Relaxed surfaces of Pd3Au7 (C2/m)

Miller indices refer to the conventional cell with roughly a = 9.8 Å, b = 5.7 Å, c = 12.3 Å, beta = 105.5°. A slab's termination, or an adsorbate's site, needn't be the most stable one. Unless it was free, the lattice is the bulk crystal's, which may come from another functional.

A (001) slab (14 Au and 6 Pd atoms), relaxed in r2SCAN:
20
Lattice="5.6938 0 0 -2.8027 4.9562 0 0 0 23.7594" pbc="T T F"
Au 0.039 1.631 7.137
Au -1.366 4.118 7.139
Au 1.491 4.12 7.137
Pd 2.891 1.635 7.226
Au 1.471 2.463 9.531
Pd -2.79 4.949 9.53
Au -1.397 2.476 9.559
Au 0.048 4.954 9.559
Au 0.07 1.62 11.88
Pd 2.917 1.62 11.88
Pd -1.331 4.098 11.88
Au 1.516 4.098 11.88
Au 1.538 0.763 14.201
Au 4.364 0.776 14.229
Pd 0.128 3.247 14.23
Au 2.984 3.242 14.201
Pd 2.944 1.604 16.533
Au 0.102 1.608 16.622
Au -1.296 4.077 16.621
Au 1.541 4.076 16.622

A (001) slab with O added as an adsorbate (42 Au, 1 O and 18 Pd atoms), relaxed in r2SCAN with the first 36 atoms held:
61
Lattice="-8.4965 4.9562 0 -0.0883 -9.9123 0 0 0 23.7594" pbc="T T F"
Au -4.291 -5.793 5.887
Au -1.454 -5.794 5.889
Au -8.546 -3.325 5.887
Au -2.852 -3.325 5.887
Au -7.094 -0.837 5.887
Au -4.257 -0.838 5.889
Au -1.4 -0.837 5.887
Au -5.655 1.631 5.887
Au -7.059 4.118 5.889
Pd -5.694 -3.321 5.976
Pd -8.496 1.635 5.976
Pd -2.803 1.635 5.976
Au -1.486 -7.436 8.309
Au -5.734 -4.959 8.309
Pd -2.878 -4.964 8.28
Au -7.114 -2.493 8.281
Au -4.288 -2.48 8.309
Au -1.42 -2.493 8.281
Au -8.537 -0.003 8.309
Pd -5.681 -0.008 8.28
Au -2.843 -0.003 8.309
Au -7.091 2.476 8.309
Au -4.223 2.463 8.281
Pd -8.484 4.949 8.28
Au -4.266 -5.815 10.63
Pd -1.419 -5.815 10.63
Au -8.514 -3.337 10.63
Pd -5.667 -3.337 10.63
Au -2.821 -3.337 10.63
Au -7.069 -0.859 10.63
Pd -4.222 -0.859 10.63
Au -1.375 -0.859 10.63
Pd -8.47 1.62 10.63
Au -5.623 1.62 10.63
Pd -2.776 1.62 10.63
Pd -7.025 4.098 10.63
Au -2.786 -6.679 12.945
Au -1.34 -4.199 12.945
Au -4.149 0.756 12.937
Au -8.395 3.24 12.937
Au -1.396 -9.135 13.008
Pd -5.64 -6.66 12.963
Au -7.044 -4.184 12.964
Au -4.223 -4.179 12.998
Pd -8.437 -1.721 13.006
Au -5.608 -1.721 12.964
Pd -2.762 -1.724 12.963
Au -7.014 0.756 13.008
Au -1.399 -5.827 15.349
Pd -5.591 -3.381 15.33
Au -4.179 -0.871 15.342
Pd -8.462 1.647 15.276
Pd -2.796 1.598 15.276
Au -6.993 4.066 15.342
Au -4.225 -5.844 15.371
Au -2.775 -3.358 15.371
Au -1.394 -0.916 15.362
Au -5.582 1.664 15.362
Au -0.142 -8.393 15.464
Au -7.042 -0.702 15.464
O -7.008 -2.555 16.488

A (001) slab with O added as an adsorbate (42 Au, 1 O and 18 Pd atoms), relaxed in r2SCAN with the first 36 atoms held:
61
Lattice="-8.4965 4.9562 0 -0.0883 -9.9123 0 0 0 23.7594" pbc="T T F"
Au -4.291 -5.793 5.887
Au -1.454 -5.794 5.889
Au -8.546 -3.325 5.887
Au -2.852 -3.325 5.887
Au -7.094 -0.837 5.887
Au -4.257 -0.838 5.889
Au -1.4 -0.837 5.887
Au -5.655 1.631 5.887
Au -7.059 4.118 5.889
Pd -5.694 -3.321 5.976
Pd -8.496 1.635 5.976
Pd -2.803 1.635 5.976
Au -1.486 -7.436 8.309
Au -5.734 -4.959 8.309
Pd -2.878 -4.964 8.28
Au -7.114 -2.493 8.281
Au -4.288 -2.48 8.309
Au -1.42 -2.493 8.281
Au -8.537 -0.003 8.309
Pd -5.681 -0.008 8.28
Au -2.843 -0.003 8.309
Au -7.091 2.476 8.309
Au -4.223 2.463 8.281
Pd -8.484 4.949 8.28
Au -4.266 -5.815 10.63
Pd -1.419 -5.815 10.63
Au -8.514 -3.337 10.63
Pd -5.667 -3.337 10.63
Au -2.821 -3.337 10.63
Au -7.069 -0.859 10.63
Pd -4.222 -0.859 10.63
Au -1.375 -0.859 10.63
Pd -8.47 1.62 10.63
Au -5.623 1.62 10.63
Pd -2.776 1.62 10.63
Pd -7.025 4.098 10.63
Au -1.345 -4.199 12.934
Au -5.592 -1.718 12.934
Au -2.791 -6.688 12.959
Au -7.065 -4.191 12.973
Au -4.222 -4.188 12.962
Pd -8.454 -1.732 13.004
Pd -2.742 -1.701 13.004
Au -7.018 0.78 12.962
Au -4.137 0.765 12.959
Au -1.318 0.769 13.024
Pd -5.564 3.245 12.968
Au -8.414 3.257 12.973
Pd -5.606 -3.333 15.262
Pd -8.443 1.564 15.262
Au -4.258 -5.833 15.354
Au -1.382 -5.819 15.36
Au -2.804 -3.402 15.354
Au -4.199 -0.889 15.36
Au -7.004 -0.841 15.354
Au -5.603 1.622 15.354
Pd -2.779 1.621 15.363
Au -6.982 4.073 15.365
Au -8.328 -3.25 15.542
Au -1.359 -1.064 15.542
O -1.388 0.81 16.543

A (001) slab with O added as an adsorbate (42 Au, 1 O and 18 Pd atoms), relaxed in r2SCAN with the first 36 atoms held:
61
Lattice="-8.4965 4.9562 0 -0.0883 -9.9123 0 0 0 23.7594" pbc="T T F"
Au -4.291 -5.793 5.887
Au -1.454 -5.794 5.889
Au -8.546 -3.325 5.887
Au -2.852 -3.325 5.887
Au -7.094 -0.837 5.887
Au -4.257 -0.838 5.889
Au -1.4 -0.837 5.887
Au -5.655 1.631 5.887
Au -7.059 4.118 5.889
Pd -5.694 -3.321 5.976
Pd -8.496 1.635 5.976
Pd -2.803 1.635 5.976
Au -1.486 -7.436 8.309
Au -5.734 -4.959 8.309
Pd -2.878 -4.964 8.28
Au -7.114 -2.493 8.281
Au -4.288 -2.48 8.309
Au -1.42 -2.493 8.281
Au -8.537 -0.003 8.309
Pd -5.681 -0.008 8.28
Au -2.843 -0.003 8.309
Au -7.091 2.476 8.309
Au -4.223 2.463 8.281
Pd -8.484 4.949 8.28
Au -4.266 -5.815 10.63
Pd -1.419 -5.815 10.63
Au -8.514 -3.337 10.63
Pd -5.667 -3.337 10.63
Au -2.821 -3.337 10.63
Au -7.069 -0.859 10.63
Pd -4.222 -0.859 10.63
Au -1.375 -0.859 10.63
Pd -8.47 1.62 10.63
Au -5.623 1.62 10.63
Pd -2.776 1.62 10.63
Pd -7.025 4.098 10.63
Au -2.778 -6.685 12.941
Au -1.35 -4.178 12.938
Au -5.613 -1.724 12.938
Au -4.133 0.752 12.941
Au -7.062 -4.205 12.98
Au -4.233 -4.192 12.965
Pd -8.452 -1.713 12.999
Pd -2.758 -1.712 12.999
Au -7.02 0.792 12.965
Au -1.304 0.76 13.019
Pd -5.559 3.243 13.001
Au -8.401 3.261 12.98
Pd -5.648 -3.361 15.271
Pd -8.44 1.614 15.271
Pd -2.734 1.595 15.277
Au -4.169 -5.862 15.354
Au -1.387 -5.764 15.356
Au -2.839 -3.392 15.358
Au -4.251 -0.911 15.356
Au -7.03 -0.816 15.358
Au -5.535 1.558 15.354
Au -8.476 -3.135 15.483
Au -1.531 -0.991 15.483
Au -6.805 3.969 15.461
O -8.412 4.907 16.423

A (001) slab with O2H added as an adsorbate (42 Au, 1 H, 2 O and 18 Pd atoms), relaxed in r2SCAN with the first 36 atoms held:
63
Lattice="-8.4965 4.9562 0 -0.0883 -9.9123 0 0 0 23.7594" pbc="T T F"
Au -4.291 -5.793 5.887
Au -1.454 -5.794 5.889
Au -8.546 -3.325 5.887
Au -2.852 -3.325 5.887
Au -7.094 -0.837 5.887
Au -4.257 -0.838 5.889
Au -1.4 -0.837 5.887
Au -5.655 1.631 5.887
Au -7.059 4.118 5.889
Pd -5.694 -3.321 5.976
Pd -8.496 1.635 5.976
Pd -2.803 1.635 5.976
Au -1.486 -7.436 8.309
Au -5.734 -4.959 8.309
Pd -2.878 -4.964 8.28
Au -7.114 -2.493 8.281
Au -4.288 -2.48 8.309
Au -1.42 -2.493 8.281
Au -8.537 -0.003 8.309
Pd -5.681 -0.008 8.28
Au -2.843 -0.003 8.309
Au -7.091 2.476 8.309
Au -4.223 2.463 8.281
Pd -8.484 4.949 8.28
Au -4.266 -5.815 10.63
Pd -1.419 -5.815 10.63
Au -8.514 -3.337 10.63
Pd -5.667 -3.337 10.63
Au -2.821 -3.337 10.63
Au -7.069 -0.859 10.63
Pd -4.222 -0.859 10.63
Au -1.375 -0.859 10.63
Pd -8.47 1.62 10.63
Au -5.623 1.62 10.63
Pd -2.776 1.62 10.63
Pd -7.025 4.098 10.63
Au -7.046 -4.196 12.95
Au -1.354 -4.195 12.946
Au -5.595 -1.712 12.949
Au -8.401 3.244 12.948
Au -1.424 -9.131 13
Pd -5.645 -6.669 12.975
Au -2.798 -6.688 12.973
Au -4.216 -4.185 12.979
Pd -8.455 -1.716 12.973
Pd -2.759 -1.704 12.974
Au -7.022 0.772 12.97
Au -4.138 0.774 12.973
Pd -5.64 -3.348 15.285
Pd -8.442 1.605 15.283
Au -4.249 -5.819 15.372
Au -1.366 -5.818 15.358
Au -8.464 -3.348 15.374
Au -2.787 -3.347 15.373
Au -7.039 -0.881 15.374
Au -4.191 -0.893 15.376
Au -1.34 -0.895 15.376
Au -5.611 1.604 15.361
Pd -2.751 1.595 15.413
Au -6.989 4.076 15.375
O -2.766 -8.306 17.398
O -3.46 -7.191 17.924
H -4.245 2.344 18.121
